Relaxed structures from a DFT study of these cases, among others:
- the reaction ZnH* + F* + H2(g) → ZnH2* + HF(g) at a top Zn atom (originally bonded to 5 F) on ZnF2(110)
- the reaction ZnH2* → Zn vacancy + ZnH2(g) at a top Zn atom (originally bonded to 5 F) on ZnF2(110)
- the reaction Zn* + 2 F* → Zn vacancy + ZnF2(g) at a top Zn atom (originally bonded to 5 F) on ZnF2(110)
- the reaction Zn* + 2 F* + 2 H2(g) → Zn vacancy + ZnH2(g) + 2 HF(g) at a top Zn atom (originally bonded to 5 F) on ZnF2(110)
- the vacancy left by removing a top Zn atom (originally bonded to 5 F) and 2 F on ZnF2(110)
- the etch reaction ZnF2(s) + 2 H2(g) → ZnH2(g) + 2 HF(g) of bulk ZnF2 (P42/mnm)
- the reaction ZnH* + F* + SiH4(g) → ZnH2* + SiH3F(g) at a top Zn atom (originally bonded to 5 F) on ZnF2(110)
- the reaction Zn* + 2 F* + 2 SiH4(g) → Zn vacancy + ZnH2(g) + 2 SiH3F(g) at a top Zn atom (originally bonded to 5 F) on ZnF2(110)

They can include metastable forms and reference structures, such as a clean host or a free molecule. Learned potentials proposed many of the starting structures, and made any amorphous part.

A slab (F94H2Zn48), relaxed in r2SCAN+rVV10 with the first 40 atoms held:
144
Lattice="13.2354 0 0 6.6177 12.4841 0 0 0 30" pbc="T T F"
F 0.038 0 6
F 6.654 0 6
F 6.655 3.121 6
F 13.273 3.121 6
F 6.655 6.242 6
F 13.272 6.242 6
F 6.656 9.364 6
F 13.272 9.363 6
F 4.474 1.561 6.997
F 11.092 1.561 6.997
F 4.474 4.682 6.997
F 11.091 4.682 6.997
F 4.474 7.803 6.997
F 11.091 7.803 6.997
F 11.091 10.924 6.997
F 17.709 10.924 6.997
Zn 6.56 1.561 7.133
Zn 13.178 1.561 7.133
Zn 6.56 4.682 7.133
Zn 13.178 4.682 7.133
Zn 6.56 7.803 7.133
Zn 13.178 7.803 7.133
Zn 6.56 10.924 7.133
Zn 13.178 10.924 7.133
F 2.024 1.561 7.246
F 8.642 1.561 7.245
F 8.642 4.682 7.246
F 15.259 4.682 7.246
F 8.642 7.803 7.246
F 15.259 7.803 7.245
F 8.642 10.924 7.246
F 15.259 10.924 7.246
Zn 3.267 0 7.312
Zn 9.885 0 7.311
Zn 3.267 3.121 7.311
Zn 9.884 3.121 7.311
Zn 9.884 6.242 7.312
Zn 16.502 6.242 7.311
Zn 9.884 9.363 7.312
Zn 16.502 9.363 7.311
F 6.463 0 8.557
F 13.082 0.001 8.558
F 6.469 3.127 8.562
F 13.076 3.125 8.556
F 6.462 6.243 8.56
F 13.081 6.241 8.556
F 6.471 9.358 8.562
F 13.078 9.358 8.561
F 10.024 0.014 9.262
F 3.397 3.114 9.265
F 10.013 3.173 9.275
F 3.397 6.243 9.266
F 10.025 6.244 9.263
F 10.014 9.308 9.275
F 16.635 9.369 9.264
F 10.02 12.473 9.262
F 1.322 1.561 10.444
F 7.941 1.57 10.435
F 14.556 4.676 10.435
F 14.556 7.804 10.443
F 7.942 10.919 10.432
F 14.559 10.925 10.434
Zn 9.927 1.587 10.546
Zn 13.231 3.119 10.547
F 7.941 4.7 10.476
Zn 13.25 6.242 10.543
F 7.947 7.779 10.479
Zn 9.93 10.898 10.537
Zn 6.622 0.002 10.558
Zn 3.31 1.549 10.561
Zn 6.617 3.12 10.561
Zn 3.305 4.677 10.558
Zn 9.918 4.739 10.617
Zn 6.588 6.242 10.556
Zn 9.927 7.742 10.628
Zn 16.542 7.809 10.56
Zn 6.624 9.363 10.559
Zn 13.233 9.366 10.56
Zn 16.546 10.936 10.559
Zn 6.62 12.482 10.559
F 5.294 1.554 10.663
F 11.916 1.564 10.667
F 5.288 4.674 10.658
F 11.911 4.692 10.69
F 5.292 7.813 10.662
F 11.914 7.789 10.691
F 11.916 10.921 10.67
F 18.533 10.928 10.669
F 9.83 0.017 11.841
F 9.853 3.137 11.846
H 9.89 6.229 11.754
F 9.84 9.352 11.841
F 9.837 12.465 11.845
F 3.218 3.115 11.853
F 16.452 6.243 11.851
F 16.453 9.371 11.851
F 13.375 3.14 12.55
F 6.724 6.241 12.548
F 13.375 6.219 12.547
F 6.784 0.006 12.554
F 6.727 3.114 12.554
F 6.757 9.37 12.551
F 13.403 9.365 12.555
F 6.786 12.483 12.556
Zn 10.067 6.138 13.446
Zn 9.95 0.051 13.795
F 11.249 1.571 13.829
Zn 3.38 3.113 13.805
Zn 10.137 3.244 13.796
H 11.122 4.702 13.834
Zn 3.364 6.249 13.807
F 11.236 7.765 13.771
Zn 9.964 9.316 13.799
Zn 16.595 9.383 13.804
Zn 9.976 12.465 13.797
F 4.601 1.534 13.888
F 4.589 4.685 13.885
Zn 13.287 4.682 13.948
F 4.594 7.825 13.886
F 11.217 10.892 13.885
F 17.83 10.959 13.892
Zn 6.723 1.58 13.983
Zn 13.306 1.553 13.984
Zn 6.687 4.685 13.999
F 8.733 4.706 13.994
F 8.796 7.707 13.951
Zn 6.708 7.788 13.975
Zn 13.293 7.806 13.983
Zn 6.678 10.92 13.986
Zn 13.296 10.928 13.984
F 2.144 1.568 14.108
F 8.824 1.672 14.094
F 15.37 4.675 14.103
F 15.375 7.801 14.106
F 8.774 10.899 14.1
F 15.385 10.944 14.1
F 6.647 0.014 15.108
F 6.565 3.125 15.127
F 13.096 3.145 15.085
F 6.552 6.249 15.123
F 13.148 6.218 15.089
F 6.653 9.349 15.109
F 13.21 9.361 15.118
F 6.625 12.483 15.124

A slab (F94H2Zn48), relaxed in r2SCAN+rVV10 with the first 40 atoms held:
144
Lattice="13.2354 0 0 6.6177 12.4841 0 0 0 30" pbc="T T F"
F 0.038 0 6
F 6.654 0 6
F 6.655 3.121 6
F 13.273 3.121 6
F 6.655 6.242 6
F 13.272 6.242 6
F 6.656 9.364 6
F 13.272 9.363 6
F 4.474 1.561 6.997
F 11.092 1.561 6.997
F 4.474 4.682 6.997
F 11.091 4.682 6.997
F 4.474 7.803 6.997
F 11.091 7.803 6.997
F 11.091 10.924 6.997
F 17.709 10.924 6.997
Zn 6.56 1.561 7.133
Zn 13.178 1.561 7.133
Zn 6.56 4.682 7.133
Zn 13.178 4.682 7.133
Zn 6.56 7.803 7.133
Zn 13.178 7.803 7.133
Zn 6.56 10.924 7.133
Zn 13.178 10.924 7.133
F 2.024 1.561 7.246
F 8.642 1.561 7.245
F 8.642 4.682 7.246
F 15.259 4.682 7.246
F 8.642 7.803 7.246
F 15.259 7.803 7.245
F 8.642 10.924 7.246
F 15.259 10.924 7.246
Zn 3.267 0 7.312
Zn 9.885 0 7.311
Zn 3.267 3.121 7.311
Zn 9.884 3.121 7.311
Zn 9.884 6.242 7.312
Zn 16.502 6.242 7.311
Zn 9.884 9.363 7.312
Zn 16.502 9.363 7.311
F 6.462 0.008 8.559
F 13.085 0.005 8.551
F 6.459 3.126 8.562
F 13.075 3.126 8.553
F 6.458 6.237 8.56
F 13.083 6.238 8.551
F 6.45 9.358 8.559
F 13.058 9.36 8.555
F 10.044 0.033 9.26
F 3.403 3.115 9.267
F 10.029 3.169 9.292
F 3.401 6.235 9.269
F 10.046 6.231 9.257
F 10.025 9.31 9.274
F 16.66 9.354 9.259
F 10.021 12.482 9.264
F 7.953 1.588 10.439
F 14.558 4.671 10.439
F 7.932 7.788 10.442
F 14.564 7.824 10.403
F 7.944 10.908 10.393
F 14.546 10.913 10.387
F 1.324 1.573 10.451
Zn 13.237 3.124 10.536
F 7.951 4.682 10.468
Zn 13.264 6.263 10.525
Zn 9.93 10.906 10.535
Zn 16.538 10.922 10.522
Zn 6.632 12.47 10.537
Zn 6.644 0.008 10.559
Zn 3.319 1.553 10.563
Zn 9.944 1.594 10.593
Zn 6.622 3.12 10.562
Zn 3.312 4.673 10.563
Zn 9.931 4.739 10.639
Zn 6.606 6.233 10.555
Zn 9.915 7.745 10.621
Zn 16.546 7.796 10.567
Zn 6.614 9.36 10.556
Zn 13.22 9.371 10.557
F 5.305 1.555 10.681
F 11.939 1.563 10.674
F 5.296 4.672 10.677
F 11.937 4.702 10.717
F 5.295 7.791 10.686
F 11.911 7.798 10.688
F 11.914 10.94 10.684
F 18.528 10.929 10.675
H 9.788 6.278 11.701
F 9.81 9.372 11.834
F 16.449 9.36 11.842
F 16.318 12.45 11.794
F 3.227 3.114 11.86
F 9.927 3.158 11.901
F 16.436 6.229 11.861
F 9.817 12.479 11.851
F 13.466 6.317 12.513
F 6.762 9.352 12.548
F 6.869 12.421 12.521
F 6.807 0.031 12.563
F 6.758 3.112 12.572
F 13.417 3.143 12.585
F 6.798 6.195 12.55
F 13.412 9.395 12.553
F 11.239 1.332 13.436
Zn 10.094 6.198 13.384
H 11.269 5.025 13.525
F 11.261 7.865 13.741
Zn 16.484 12.444 13.749
Zn 3.292 0.021 13.804
Zn 13.197 1.542 13.842
Zn 3.326 3.132 13.818
Zn 13.064 4.776 13.831
Zn 16.517 6.198 13.823
Zn 16.627 9.325 13.793
Zn 9.96 9.358 13.791
F 4.542 1.551 13.945
Zn 10.302 3.133 13.876
F 8.815 7.717 13.935
F 4.602 7.75 13.875
F 11.194 10.948 13.872
F 17.824 10.908 13.869
Zn 6.741 1.583 13.997
F 4.544 4.685 13.959
Zn 6.794 4.664 13.996
Zn 6.714 7.774 13.962
Zn 13.298 7.837 13.996
Zn 6.658 10.925 13.989
Zn 13.271 10.933 13.98
F 2.034 1.615 14.123
F 8.924 4.597 14.05
F 15.241 4.628 14.105
F 15.38 7.792 14.147
F 8.75 10.923 14.145
F 15.368 10.864 14.108
F 8.893 1.628 14.194
F 12.146 3.19 14.796
F 6.662 0.018 15.109
F 13.165 0.069 15.074
F 6.599 3.127 15.131
F 6.668 6.222 15.108
F 13.198 6.221 15.085
F 6.632 9.344 15.097
F 13.178 9.383 15.135
